Relaxed point defects in CaBiS2F (P4/nmm)

Each is one defect in a periodic cell, named by the atoms that it adds and removes. Nearby atoms may have rearranged, and its site needn't be the most stable one. Unless it was free, the lattice is the bulk crystal's, which may come from another functional.

Ca in place of one S atom (Bi16Ca17F16S31, charge +2), loosely relaxed in r2SCAN+rVV10:
80
Lattice="7.859 7.859 0 -7.859 7.859 0 0 0 13.7457" pbc="T T T"
F -2.942 2.961 0.037
F -4.899 4.926 0.04
F -0.994 4.897 0.04
F 2.96 4.898 0.04
F -2.952 6.862 0.036
F 0.982 6.869 0.033
F 4.917 6.863 0.037
F -0.981 8.841 0.037
F 2.947 8.841 0.038
F -2.951 10.821 0.036
F 0.982 10.814 0.033
F -0.994 12.786 0.04
Ca -6.872 8.841 0.631
Ca -2.947 4.911 1.324
Ca 0.982 4.909 1.326
Ca 4.912 4.913 1.324
Ca -2.944 8.842 1.318
Ca 0.982 8.842 1.328
Ca 4.91 8.842 1.32
Ca 0.982 12.774 1.327
S -0.987 6.853 2.518
S 2.949 6.853 2.519
S -0.987 10.829 2.518
S 2.95 10.83 2.52
S -0.89 2.814 2.637
S -5.008 7.012 2.634
S 6.969 7.01 2.637
S -5.008 10.671 2.634
Ca 0.974 0.983 3.524
Bi -0.904 6.851 5.003
Bi 2.87 6.852 5.005
Bi -0.903 10.832 5.003
Bi 2.87 10.832 5.005
Bi -1.083 2.882 5.227
Bi -4.815 6.949 5.221
Bi 6.777 6.942 5.228
Bi -4.816 10.733 5.22
S 0.984 4.802 5.394
S -2.946 4.913 5.355
S 4.912 4.911 5.355
S -2.811 8.842 5.417
S 0.982 8.841 5.361
S 4.778 8.841 5.419
S 0.984 12.88 5.395
S -0.977 6.865 8.348
S 2.94 6.864 8.348
S -0.977 10.818 8.348
S 2.94 10.818 8.348
S -0.995 2.934 8.399
S -4.9 6.891 8.396
S 6.863 6.89 8.399
S -4.9 10.792 8.396
Bi -2.949 4.911 8.749
Bi 0.982 4.939 8.746
Bi 4.911 4.913 8.75
Bi 0.982 12.743 8.746
Bi 0.982 0.982 8.771
Bi -2.893 8.841 8.764
Bi 0.982 8.842 8.771
Bi 4.855 8.842 8.765
S 0.983 4.935 11.241
S 0.983 12.748 11.241
S 0.981 0.982 11.255
S -2.946 4.912 11.251
S 4.913 4.912 11.25
S -2.91 8.841 11.253
S 0.983 8.841 11.272
S 4.878 8.842 11.255
Ca -1.056 3.02 12.358
Ca 3.022 3.022 12.356
Ca -4.837 6.802 12.356
Ca 6.803 6.804 12.358
Ca -0.97 6.882 12.476
Ca 2.936 6.882 12.476
Ca -0.97 10.801 12.476
Ca 2.936 10.801 12.477
F 0.984 3.037 13.631
F -4.818 8.841 13.621
F 6.787 8.841 13.627
F 0.984 14.645 13.631

Ca in place of one S atom (Bi16Ca17F16S31, charge +4), relaxed in r2SCAN+rVV10:
80
Lattice="7.859 7.859 0 -7.859 7.859 0 0 0 13.7457" pbc="T T T"
F 1.005 6.857 0.021
F -0.977 8.815 0
F 2.962 8.816 0.049
F -0.961 12.692 0.025
F 0.992 14.703 0.029
F -0.947 4.92 0.083
F 2.983 4.984 0.102
F -2.786 6.852 0.121
F 4.871 6.866 0.087
F -2.878 10.777 0.074
F 4.915 10.761 0.093
F 2.979 12.596 0.11
Ca -6.865 8.831 1.298
Ca 1 8.823 1.334
Ca 1.004 4.941 1.379
Ca -2.857 8.829 1.404
Ca 4.888 8.815 1.388
Ca 0.982 12.694 1.37
Ca -2.919 12.77 1.423
Ca -2.889 4.852 1.451
S -0.973 2.933 2.446
S -4.874 6.865 2.364
S -4.879 10.789 2.428
S -0.982 14.71 2.421
S -0.943 6.867 2.583
S 2.947 6.872 2.586
S -0.95 10.785 2.553
S 2.943 10.78 2.591
Bi -4.833 6.811 4.846
S -6.86 8.838 4.831
Bi -1.09 3.032 4.911
Bi 6.763 6.799 4.891
Bi -4.84 10.87 4.902
Bi -0.943 10.786 5.043
Bi -0.933 6.879 5.069
Bi 2.916 6.893 5.069
Bi 2.923 10.773 5.075
S -2.96 4.915 5.438
S 0.975 4.871 5.426
S 4.899 4.903 5.42
S -2.962 8.838 5.369
S 4.909 8.849 5.428
S 0.962 12.81 5.391
S 0.969 8.845 5.517
Bi 0.7 1.074 7.394
S -5.23 7.114 7.992
S 6.689 6.877 8.296
S 2.572 2.699 8.384
S -1.147 3.032 8.499
S -1.065 6.905 8.519
S 2.847 6.883 8.51
Bi -2.849 8.884 8.543
S -1.062 10.85 8.539
S 2.83 10.899 8.586
Bi 0.96 12.921 8.588
Bi -2.973 4.941 8.847
Bi 0.959 4.892 8.774
Bi 4.878 4.929 8.787
Bi 0.993 8.875 8.812
Bi 4.828 8.88 8.807
Ca -5.931 8.424 10.309
S 1.121 13.714 11.042
S -3.369 8.787 11.105
S 1.032 4.685 11.274
S -2.932 4.894 11.34
S 5.049 8.818 11.294
S 0.959 8.864 11.308
S -2.889 12.765 11.283
Ca -0.916 6.83 12.477
Ca 2.959 6.883 12.471
Ca -0.989 10.749 12.498
Ca 3.013 10.711 12.492
Ca -1.061 3.035 12.576
Ca 6.772 6.786 12.62
Ca 3.076 3.111 12.656
Ca -4.729 6.682 12.849
F -4.983 8.838 13.604
F -0.89 0.977 13.655
F 1.006 2.913 13.701
F 0.994 10.808 13.701

Ca in place of one S atom (Bi16Ca17F16S31, charge -2), loosely relaxed in r2SCAN+rVV10:
80
Lattice="7.859 7.859 0 -7.859 7.859 0 0 0 13.7457" pbc="T T T"
F -2.947 6.846 0.022
F -0.961 8.809 0.022
F -2.931 10.787 0.016
F 2.95 12.736 0.004
F -4.863 8.827 0.05
Ca 4.909 8.824 1.248
Ca -2.948 4.891 1.317
Ca 0.996 4.903 1.267
Ca -6.871 8.828 1.254
Ca 1 8.817 1.337
Ca -2.945 12.739 1.343
Ca 0.979 12.734 1.313
Ca -2.942 8.815 1.371
S -0.961 2.962 2.337
S 6.864 6.863 2.363
S 2.859 2.923 2.506
S -0.996 6.827 2.478
S -5.034 6.881 2.484
S 2.993 6.871 2.464
S -0.993 10.754 2.483
S 2.966 10.766 2.493
Bi -0.875 3.437 4.781
Bi -1.042 14.636 4.855
Bi 2.749 2.844 5.043
Bi -1.134 6.721 5
Bi 3.164 6.932 4.978
Bi -5.301 6.99 4.991
Bi -1.08 10.651 5.003
Bi 2.929 10.792 5.019
S -3.309 5.21 5.235
S -3.048 12.465 5.231
S 1.106 8.744 5.325
S -2.98 8.755 5.303
S 0.908 12.715 5.305
S 5.268 9.175 5.417
S 1.38 5.073 5.465
Ca -0.042 1.194 6.714
S -4.976 6.516 8.126
S 3.005 3.32 8.224
S -1.197 6.794 8.308
S 3.149 7.028 8.331
S -1.03 10.701 8.304
S 2.776 10.708 8.342
S 6.976 7.079 8.442
S -0.739 3.086 8.531
Bi -2.929 4.807 8.646
Bi 5.015 5.031 8.622
Bi 1.03 5.054 8.735
Bi 0.914 8.829 8.662
Bi 0.919 12.694 8.694
Bi -3.006 8.824 8.819
Bi 4.988 8.892 8.795
Bi -6.005 8.827 9.111
S -2.957 4.92 11.184
S 0.98 8.828 11.195
S 1.007 12.748 11.231
S -2.909 12.77 11.164
S 1.04 4.918 11.264
S -2.878 8.828 11.338
S 4.921 8.833 11.287
S -6.836 8.809 11.432
Ca -0.978 2.969 12.383
Ca -0.961 6.874 12.428
Ca 2.962 6.853 12.404
Ca -0.964 10.774 12.436
Ca 2.94 10.798 12.398
Ca -0.979 14.681 12.405
Ca -4.89 6.853 12.484
Ca -4.867 10.791 12.465
F 1 2.96 13.695
F -0.983 4.919 13.683
F 2.987 4.896 13.737
F 4.919 6.84 13.698
F 1.009 6.873 13.737
F 2.947 8.827 13.706
F 6.876 8.834 13.692
F 0.993 10.771 13.737
F 4.906 10.807 13.698
F -0.983 12.722 13.727
F 0.977 14.676 13.717

Ca in place of one S atom (Bi16Ca17F16S31, charge +1, atomic moments summing to 0.7 μB), loosely relaxed in r2SCAN+rVV10:
80
Lattice="7.859 7.859 0 -7.859 7.859 0 0 0 13.7457" pbc="T T T"
F -2.938 2.961 0.028
F -4.896 4.92 0.03
F -0.997 4.903 0.029
F 2.963 4.904 0.029
F -2.956 6.863 0.028
F 0.982 6.874 0.032
F 4.922 6.863 0.028
F -0.986 8.841 0.032
F 2.951 8.841 0.033
F -2.956 10.821 0.028
F 0.982 10.809 0.032
F -0.997 12.78 0.03
Ca -6.871 8.841 0.673
Ca -2.947 4.911 1.344
Ca 0.982 4.904 1.332
Ca 4.912 4.913 1.344
Ca -2.954 8.842 1.337
Ca 0.982 8.842 1.347
Ca 4.919 8.842 1.339
Ca 0.982 12.779 1.332
S -0.999 6.864 2.504
S 2.962 6.864 2.505
S -1 10.819 2.504
S 2.962 10.819 2.505
S -0.886 2.86 2.599
S 2.845 2.857 2.596
S -5.014 6.967 2.596
S -0.887 14.823 2.599
Ca 0.974 0.982 3.56
Bi -0.999 6.896 5.006
Bi 2.964 6.896 5.007
Bi -0.998 10.787 5.006
Bi 2.964 10.787 5.007
Bi -0.956 2.964 5.211
Bi 2.917 2.959 5.204
Bi -4.942 6.863 5.205
Bi -0.955 14.719 5.211
S -2.947 4.914 5.365
S 0.984 4.924 5.438
S 4.912 4.91 5.365
S -2.927 8.841 5.419
S 0.983 8.841 5.365
S 4.895 8.841 5.422
S 0.984 12.759 5.439
S -0.979 2.944 8.417
S 2.941 2.943 8.414
S -4.918 6.881 8.414
S -0.98 6.874 8.358
S 2.944 6.875 8.359
S 6.88 6.879 8.416
S -0.98 10.808 8.358
S 2.944 10.808 8.359
Bi -2.948 4.912 8.728
Bi 4.911 4.912 8.729
Bi -2.909 8.841 8.746
Bi 4.872 8.841 8.748
Bi 0.982 0.982 8.768
Bi 0.982 4.946 8.761
Bi 0.982 8.842 8.776
Bi 0.982 12.737 8.76
S 0.982 0.983 11.25
S -2.946 4.912 11.238
S 4.913 4.912 11.238
S -2.914 8.842 11.246
S 4.881 8.842 11.248
S 0.983 4.944 11.254
S 0.983 8.842 11.273
S 0.983 12.739 11.254
Ca -1.052 3.015 12.359
Ca 3.019 3.018 12.358
Ca -4.841 6.806 12.357
Ca 6.807 6.808 12.359
Ca -0.974 6.886 12.477
Ca 2.94 6.886 12.478
Ca -0.974 10.797 12.477
Ca 2.94 10.797 12.478
F 0.984 3.033 13.623
F -4.822 8.841 13.625
F 6.791 8.841 13.63
F 0.984 14.649 13.622

Ca in place of one S atom (Bi16Ca17F16S31, charge +3, atomic moments summing to 0.7 μB), loosely relaxed in r2SCAN+rVV10:
80
Lattice="7.859 7.859 0 -7.859 7.859 0 0 0 13.7457" pbc="T T T"
F -0.968 4.932 0.037
F -6.895 6.894 0.003
F 0.962 6.902 0.046
F -2.901 10.809 0.037
F 4.89 10.79 0.044
F -0.981 12.726 0.033
F 2.959 4.981 0.087
F -2.817 6.879 0.094
F 4.845 6.872 0.09
F 2.913 8.856 0.06
F 2.949 12.645 0.094
Ca 0.981 0.988 1.328
Ca 0.984 4.948 1.343
Ca 0.963 8.855 1.349
Ca -2.912 4.878 1.407
Ca 4.912 4.92 1.418
Ca 4.871 8.839 1.351
Ca -2.902 8.853 1.38
Ca 0.972 12.732 1.376
S -0.984 2.945 2.373
S 2.976 2.978 2.415
S -4.861 6.833 2.383
S 6.848 6.859 2.424
S -0.968 10.794 2.549
S -0.96 6.871 2.572
S 2.931 6.891 2.574
S 2.948 10.785 2.578
S -6.759 8.764 4.726
Bi -1.046 3.022 4.842
Bi -4.857 6.824 4.878
Bi -4.855 10.845 4.894
Bi -1.023 14.677 4.909
Bi -0.952 10.79 5.049
Bi -0.936 6.867 5.065
Bi 2.94 6.878 5.066
Bi 2.949 10.773 5.072
S -2.875 4.863 5.417
S 1.02 4.879 5.422
S -2.918 8.83 5.379
S 4.99 8.849 5.432
S -2.911 12.755 5.402
S 1.021 12.773 5.386
S 1.012 8.832 5.495
Bi 0.456 1.485 7.36
S -4.829 6.763 8.086
S 2.659 2.687 8.278
S 6.885 6.889 8.324
S 2.919 6.865 8.442
Bi -2.974 8.826 8.548
S -1.018 10.807 8.531
S -1.004 6.889 8.565
S 2.96 10.813 8.561
Bi 0.979 12.836 8.574
Bi 4.936 4.981 8.745
Bi -2.923 4.883 8.844
Bi 0.969 8.861 8.792
Bi 0.961 4.903 8.853
Bi 4.878 8.858 8.886
S -0.788 2.689 9.458
Ca -6.164 8.223 10.024
S -3.608 8.788 11.073
S 1.061 13.527 11.074
S -2.906 12.76 11.25
S 1.086 4.92 11.335
S -3.005 4.971 11.334
S 0.91 8.917 11.295
S 4.866 8.75 11.363
Ca -1.081 3.042 12.494
Ca -0.941 6.87 12.466
Ca 2.916 6.907 12.488
Ca -0.999 10.812 12.482
Ca 2.955 10.76 12.479
Ca 3.035 3.092 12.608
Ca 6.739 6.799 12.605
Ca -4.779 6.751 12.807
F -0.919 0.992 13.629
F 0.978 2.896 13.632
F -4.937 8.866 13.722
F -1.016 8.858 13.723
F 0.962 10.844 13.718

Ca in place of one Bi atom (Bi15Ca17F16S32, charge -1), loosely relaxed in r2SCAN+rVV10:
80
Lattice="7.859 7.859 0 -7.859 7.859 0 0 0 13.7457" pbc="T T T"
F 0.982 2.977 0.038
F -4.883 8.842 0.04
F 6.849 8.842 0.039
F 0.983 14.708 0.037
Ca 0.982 0.983 1.259
Ca -2.947 4.912 1.271
Ca 0.983 4.917 1.304
Ca 4.912 4.913 1.272
Ca -2.943 8.842 1.305
Ca 0.983 8.842 1.291
Ca 4.909 8.842 1.305
Ca 0.983 12.767 1.304
S -0.976 2.943 2.515
S 2.941 2.942 2.515
S -4.918 6.881 2.516
S -0.983 6.877 2.491
S 2.947 6.877 2.492
S -0.981 10.807 2.492
S 2.947 10.808 2.494
S -0.975 14.741 2.514
Bi -0.977 2.946 5.02
Bi 2.947 2.949 5.024
Bi -4.91 6.882 5.021
Bi -0.982 6.873 4.998
Bi 2.951 6.871 4.999
Bi 6.875 6.88 5.018
Bi -0.989 10.807 4.995
Bi 2.953 10.804 4.995
S -2.949 4.911 5.37
S 0.982 4.919 5.37
S -2.941 8.84 5.37
S 0.984 8.844 5.366
S 4.908 8.844 5.37
S -2.943 12.771 5.372
S 0.985 12.763 5.369
S -6.876 8.839 5.563
S -0.982 2.95 8.345
S 2.945 2.953 8.347
S -4.917 6.871 8.346
S 2.96 6.89 8.349
S 2.954 10.802 8.347
S -0.97 14.727 8.35
S -0.988 6.884 8.35
S -0.989 10.798 8.352
Ca 0.985 0.986 8.633
Bi -2.946 4.912 8.727
Bi 0.987 4.873 8.748
Bi 4.903 4.914 8.719
Bi -2.991 8.842 8.752
Bi 0.987 8.838 8.754
Bi 4.95 8.842 8.752
Bi 0.987 12.807 8.753
S -2.947 4.912 11.24
S -2.944 12.771 11.241
S 0.984 4.935 11.261
S -6.876 8.84 11.301
S -2.925 8.844 11.26
S 0.983 8.843 11.26
S 4.894 8.841 11.262
S 0.981 12.751 11.261
Ca -0.933 2.9 12.391
Ca 2.899 2.899 12.392
Ca -4.959 6.926 12.391
Ca -0.993 6.868 12.421
Ca 2.958 6.868 12.421
Ca 6.926 6.925 12.393
Ca -0.992 10.816 12.422
Ca 2.959 10.816 12.421
F -2.942 2.945 13.74
F -4.914 4.916 13.741
F -0.979 4.909 13.741
F 2.945 4.909 13.741
F -2.951 6.881 13.74
F 0.983 6.879 13.741
F 4.917 6.88 13.74
F -0.981 8.842 13.744
F 2.947 8.842 13.743
F -2.952 10.804 13.74
F 0.983 10.805 13.74
F -0.979 12.775 13.741

Bi in place of one F atom (Bi17Ca16F15S32, charge +2), loosely relaxed in r2SCAN+rVV10:
80
Lattice="7.859 7.859 0 -7.859 7.859 0 0 0 13.7457" pbc="T T T"
Bi -5.934 8.832 0.546
Ca -2.933 4.938 1.216
Ca 1.024 4.941 1.239
Ca 4.916 8.841 1.247
Ca -2.931 12.745 1.221
Ca 1.023 12.738 1.238
Ca -2.719 8.839 1.285
Ca 1.044 8.84 1.253
S 2.943 6.843 2.457
S -0.968 6.876 2.451
S -4.977 6.988 2.47
S -4.987 10.689 2.473
S -0.97 10.807 2.451
S 2.94 10.839 2.455
S -1.131 3.088 2.641
S 6.742 6.746 2.636
Ca 0.472 0.995 2.984
Bi -1.007 6.901 4.949
Bi 2.881 6.887 4.946
Bi -1.009 10.784 4.949
Bi 2.88 10.795 4.944
Bi 2.881 2.926 5.081
Bi -4.982 6.902 5.077
Bi -1.166 3.075 5.203
Bi 6.697 6.754 5.195
S 0.928 4.919 5.338
S -3.026 8.842 5.35
S 0.942 8.842 5.326
S 0.929 12.766 5.335
S 4.823 4.852 5.386
S -3.039 4.977 5.39
S 4.864 8.842 5.372
S 0.91 0.983 5.616
S 2.915 2.929 8.327
S -4.944 6.89 8.328
S -1.007 6.873 8.293
S 2.938 6.879 8.292
S -1.007 10.805 8.291
S 2.938 10.799 8.29
S -0.993 2.943 8.379
S 6.866 6.877 8.378
Bi -2.905 4.891 8.69
Bi 1.003 4.954 8.667
Bi -2.9 8.839 8.706
Bi 1.014 8.84 8.698
Bi 4.914 8.839 8.724
Bi 1.003 12.722 8.666
Bi -2.905 12.785 8.687
Bi -6.837 8.839 8.833
S -2.843 4.852 11.187
S 1.024 4.965 11.157
S -2.949 8.84 11.21
S 1.015 8.839 11.189
S 4.95 8.839 11.212
S 1.021 12.713 11.153
S -2.844 12.826 11.187
S -6.763 8.84 11.336
Ca 3.079 3.165 12.123
Ca -4.78 6.654 12.114
Ca -0.948 2.922 12.436
Ca -0.924 6.873 12.371
Ca 2.994 6.904 12.378
Ca -0.925 10.806 12.371
Ca 2.993 10.775 12.377
Ca -0.951 14.757 12.434
F 1.147 3.114 13.537
F 1.145 14.563 13.533
F -2.917 2.962 13.723
F -4.843 4.882 13.667
F -0.943 4.91 13.716
F 3.018 4.938 13.67
F -2.934 6.906 13.669
F 1.026 6.877 13.689
F 4.942 6.858 13.724
F -0.898 8.84 13.675
F 2.985 8.84 13.702
F 6.799 8.839 13.687
F -2.937 10.772 13.672
F 1.025 10.803 13.688
F -0.945 12.77 13.717

Bi in place of one F atom (Bi17Ca16F15S32, charge +4), loosely relaxed in r2SCAN+rVV10:
80
Lattice="7.859 7.859 0 -7.859 7.859 0 0 0 13.7457" pbc="T T T"
F -0.954 4.895 0.028
F 0.964 6.913 0.023
F 5.005 6.993 0.046
F 5.004 10.688 0.047
F 0.965 10.768 0.023
F -0.952 12.787 0.029
F 2.929 8.84 0.088
F -0.314 0.981 0.176
Ca -2.943 4.876 1.336
Ca 4.917 4.946 1.335
Ca 1.021 4.989 1.33
Ca 1.021 12.692 1.331
Ca -2.799 8.84 1.406
Ca 0.96 8.84 1.379
Ca 4.827 8.841 1.481
S -4.956 6.967 2.426
S -4.956 10.714 2.427
Ca 0.747 0.982 2.459
S -1.018 6.878 2.518
S 2.931 6.859 2.537
S -1.017 10.803 2.518
S 2.931 10.821 2.538
S -1.03 3.021 2.559
S -1.03 14.66 2.559
Bi 2.972 2.978 4.977
Bi -4.887 6.843 4.976
Bi -0.982 6.892 5.027
Bi 2.913 6.892 5.036
Bi -0.981 10.788 5.027
Bi 2.913 10.789 5.037
Bi -1.071 3.022 5.09
Bi 6.788 6.8 5.089
S 0.966 0.981 5.328
S -2.974 4.934 5.376
S 0.972 4.899 5.36
S 4.885 4.888 5.376
S 0.962 8.84 5.392
S 4.906 8.841 5.365
S 0.973 12.782 5.36
S -2.994 8.84 5.552
Bi 0.959 0.982 8.312
S -0.935 2.924 8.293
S -0.935 14.757 8.292
S -4.882 6.881 8.375
S -0.995 6.898 8.361
S 2.971 6.893 8.353
S -4.882 10.8 8.376
S -0.995 10.784 8.36
S 2.971 10.788 8.352
Bi -2.948 4.859 8.564
Bi 4.911 4.961 8.564
Bi 0.924 4.998 8.691
Bi 0.919 8.842 8.745
Bi 0.925 12.681 8.692
Bi 4.877 8.842 8.794
Bi -3.114 8.842 8.863
S 0.598 0.981 11.052
S -2.725 4.724 11.088
S -2.725 12.955 11.088
S 0.97 5.06 11.183
S 0.861 8.84 11.248
S 0.97 12.62 11.182
S 4.928 8.84 11.296
S -3.549 8.84 11.488
Ca 3.194 3.631 12.045
Ca -4.665 6.19 12.044
Ca -0.995 3 12.457
Ca -0.971 6.859 12.498
Ca 2.943 7.033 12.45
Ca 2.943 10.647 12.45
Ca -0.97 10.822 12.499
Ca -0.995 14.681 12.456
Bi -5.958 8.841 13.149
F 1.259 3.116 13.437
F -6.601 6.706 13.437
F 3.024 5.108 13.719
F -3.044 6.821 13.69
F -1.03 8.84 13.736
F -3.044 10.859 13.691
F 3.024 12.572 13.719

Bi in place of one F atom (Bi17Ca16F15S32, charge +3, atomic moments summing to 0.7 μB), loosely relaxed in r2SCAN+rVV10:
80
Lattice="7.859 7.859 0 -7.859 7.859 0 0 0 13.7457" pbc="T T T"
F -0.903 0.981 0.011
Bi -5.992 8.84 0.41
Ca -2.949 4.934 1.215
Ca -2.949 12.747 1.215
Ca 1.01 4.97 1.25
Ca 1.048 8.841 1.266
Ca 4.946 8.84 1.262
Ca 1.01 12.711 1.25
Ca -2.697 8.84 1.384
S 2.799 2.803 2.454
S 2.95 6.839 2.457
S -0.983 6.856 2.461
S -5.061 7.019 2.455
S -0.983 10.825 2.461
S 2.95 10.842 2.457
S -1.109 3.057 2.63
S 6.75 6.766 2.63
Ca 0.536 0.982 2.986
Bi 2.88 6.884 4.948
Bi 2.88 10.797 4.947
Bi -1.002 6.894 4.965
Bi -1.003 10.788 4.964
Bi 2.885 2.929 5.092
Bi -4.974 6.895 5.093
Bi -1.166 3.065 5.189
Bi 6.693 6.758 5.189
S 0.938 4.906 5.336
S -3.012 8.841 5.328
S 0.949 8.841 5.316
S 0.938 12.776 5.336
S 4.824 4.842 5.377
S -3.036 4.981 5.377
S 4.859 8.841 5.388
S 0.91 0.982 5.627
S 2.918 2.928 8.315
S -4.941 6.893 8.314
S -1.003 6.876 8.286
S 2.944 6.883 8.298
S -1.003 10.805 8.286
S 2.944 10.797 8.299
S -0.983 2.935 8.377
S 6.877 6.886 8.376
Bi -2.886 4.879 8.669
Bi 1.01 4.967 8.66
Bi -2.893 8.84 8.705
Bi 1.03 8.839 8.707
Bi 4.929 8.839 8.74
Bi 1.009 12.714 8.66
Bi -2.887 12.802 8.668
Bi -6.805 8.84 8.806
S -2.822 4.834 11.174
S 1.003 4.98 11.155
S -2.976 8.84 11.218
S 1.006 8.84 11.196
S 4.991 8.84 11.235
S 1.003 12.701 11.155
S -2.822 12.847 11.174
S -6.709 8.84 11.369
Ca 3.085 3.258 12.041
Ca -4.774 6.563 12.041
Ca -0.955 2.943 12.422
Ca -0.946 6.894 12.389
Ca 2.989 6.93 12.384
Ca -0.947 10.786 12.388
Ca 2.989 10.75 12.384
Ca -0.955 14.738 12.421
F 1.142 3.103 13.554
F -6.719 6.718 13.554
F -2.892 2.945 13.726
F -4.853 4.865 13.654
F -0.961 4.929 13.717
F 3.007 4.956 13.654
F 1.015 6.893 13.693
F 4.967 6.877 13.726
F -3.038 6.962 13.687
F -0.926 8.84 13.71
F 2.997 8.84 13.72
F -3.038 10.718 13.686
F 1.015 10.788 13.692
F -0.961 12.752 13.717

Bi in place of one S atom (Bi17Ca16F16S31, charge -1), loosely relaxed in r2SCAN+rVV10:
80
Lattice="7.859 7.859 0 -7.859 7.859 0 0 0 13.7457" pbc="T T T"
Ca 0.983 0.983 1.227
Ca -2.946 4.913 1.281
Ca 0.983 4.934 1.292
Ca 4.913 4.912 1.281
Ca -2.929 8.842 1.297
Ca 0.984 8.842 1.316
Ca 4.895 8.841 1.295
Ca 0.983 12.75 1.292
S -0.976 2.945 2.395
S 2.941 2.945 2.393
S -4.918 6.878 2.393
S -0.975 14.739 2.393
S -0.993 6.871 2.491
S 2.96 6.871 2.491
S -0.993 10.812 2.492
S 2.961 10.812 2.491
Bi -0.993 2.999 4.898
Bi 2.969 3.002 4.897
Bi -4.889 6.822 4.895
Bi -0.995 14.682 4.898
Bi -1.003 6.873 5.012
Bi 2.977 6.874 5.011
Bi -1.004 10.809 5.011
Bi 2.977 10.807 5.012
S 0.991 4.959 5.365
S -2.95 8.841 5.363
S 0.987 8.842 5.378
S 4.928 8.84 5.363
S 0.99 12.725 5.366
S -2.94 4.908 5.46
S -2.942 12.771 5.463
Bi -6.864 8.846 5.832
S -0.983 6.882 8.376
S 2.953 6.882 8.375
S -0.985 10.799 8.376
S 2.953 10.799 8.376
S -0.976 2.953 8.488
S 2.946 2.958 8.479
S -4.912 6.866 8.477
S -0.977 14.729 8.487
Bi -2.95 4.913 8.743
Bi 0.979 4.909 8.728
Bi 4.908 4.911 8.746
Bi -2.965 8.84 8.724
Bi 0.979 8.841 8.722
Bi 4.921 8.841 8.724
Bi 0.979 12.774 8.729
Bi 0.977 0.983 8.962
S 0.983 4.93 11.236
S -2.935 8.842 11.233
S 0.982 8.842 11.23
S 4.901 8.842 11.233
S 0.983 12.752 11.236
S -2.946 4.912 11.254
S 4.912 4.911 11.254
S -6.874 8.842 11.463
Ca -0.994 2.961 12.428
Ca 2.961 2.961 12.429
Ca -4.898 6.863 12.428
Ca -0.977 6.884 12.405
Ca 2.944 6.884 12.405
Ca -0.977 10.799 12.405
Ca 2.944 10.799 12.405
Ca -0.994 14.722 12.427
F 0.983 2.992 13.726
F -0.982 4.933 13.718
F 2.948 4.933 13.718
F -2.929 6.878 13.716
F 0.983 6.892 13.73
F 4.895 6.877 13.715
F -4.87 8.842 13.729
F -0.97 8.842 13.731
F 2.937 8.842 13.73
F 6.835 8.841 13.727
F -2.929 10.806 13.717
F 0.983 10.792 13.73
F 4.895 10.806 13.715
F -0.982 12.75 13.718
F 2.948 12.75 13.717
F 0.983 14.691 13.724

Bi in place of one Ca atom (Bi17Ca15F16S32, charge +1), loosely relaxed in r2SCAN+rVV10:
80
Lattice="7.859 7.859 0 -7.859 7.859 0 0 0 13.7457" pbc="T T T"
F 0.981 2.954 0.014
F -4.904 8.839 0.015
F 6.865 8.839 0.015
F 0.981 14.725 0.014
Ca -2.949 4.91 1.26
Ca 0.98 4.94 1.289
Ca 4.909 4.91 1.26
Ca -2.918 8.84 1.288
Ca 0.98 8.84 1.293
Ca 4.879 8.84 1.288
Ca 0.98 12.739 1.288
Bi 0.979 0.983 1.636
S -0.945 2.904 2.512
S -4.951 6.914 2.516
S -1.002 6.858 2.484
S 2.962 6.858 2.485
S 6.913 6.914 2.514
S -4.953 10.763 2.515
S -1.001 10.822 2.481
S 2.961 10.822 2.483
Bi -0.978 6.881 4.991
Bi 2.942 6.88 4.995
Bi -0.979 10.798 4.986
Bi 2.942 10.798 4.99
Bi -0.987 2.949 5.052
Bi -4.907 6.873 5.066
Bi 6.871 6.872 5.059
Bi -4.907 10.808 5.058
S 0.981 0.98 5.313
S -2.948 4.91 5.337
S 4.912 4.911 5.336
S 0.982 8.84 5.346
S 0.98 4.905 5.374
S -2.952 8.84 5.377
S 4.916 8.841 5.378
S 0.983 12.774 5.374
S -0.986 2.945 8.325
S -4.913 6.872 8.318
S 2.947 6.874 8.349
S -4.91 10.805 8.319
S -0.985 14.732 8.323
S -0.985 6.874 8.351
S -0.984 10.807 8.355
S 2.945 10.806 8.353
Bi 0.987 8.83 8.737
Bi -2.954 4.918 8.757
Bi 0.987 4.922 8.753
Bi 4.9 4.918 8.756
Bi -6.872 8.834 8.757
Bi -2.947 8.832 8.751
Bi 4.893 8.831 8.753
Bi 0.985 12.77 8.753
S 0.98 8.84 11.237
S 0.981 0.981 11.257
S -2.95 4.91 11.252
S 0.98 4.899 11.254
S -2.957 8.839 11.253
S 4.919 8.839 11.255
S -2.947 12.769 11.252
S 0.98 12.778 11.253
Ca -0.975 2.935 12.436
Ca 2.936 2.935 12.435
Ca -4.923 6.884 12.434
Ca -0.984 6.875 12.412
Ca 2.944 6.875 12.411
Ca 6.885 6.884 12.435
Ca -0.984 10.803 12.413
Ca 2.944 10.803 12.412
F -4.914 4.913 13.744
F -0.984 4.907 13.744
F 2.945 4.907 13.744
F -2.951 6.874 13.742
F 0.98 6.88 13.73
F 4.911 6.874 13.742
F -0.978 8.839 13.732
F 2.939 8.839 13.732
F -2.952 10.805 13.742
F 0.98 10.799 13.73
F 4.911 10.805 13.742
F -0.984 12.772 13.744
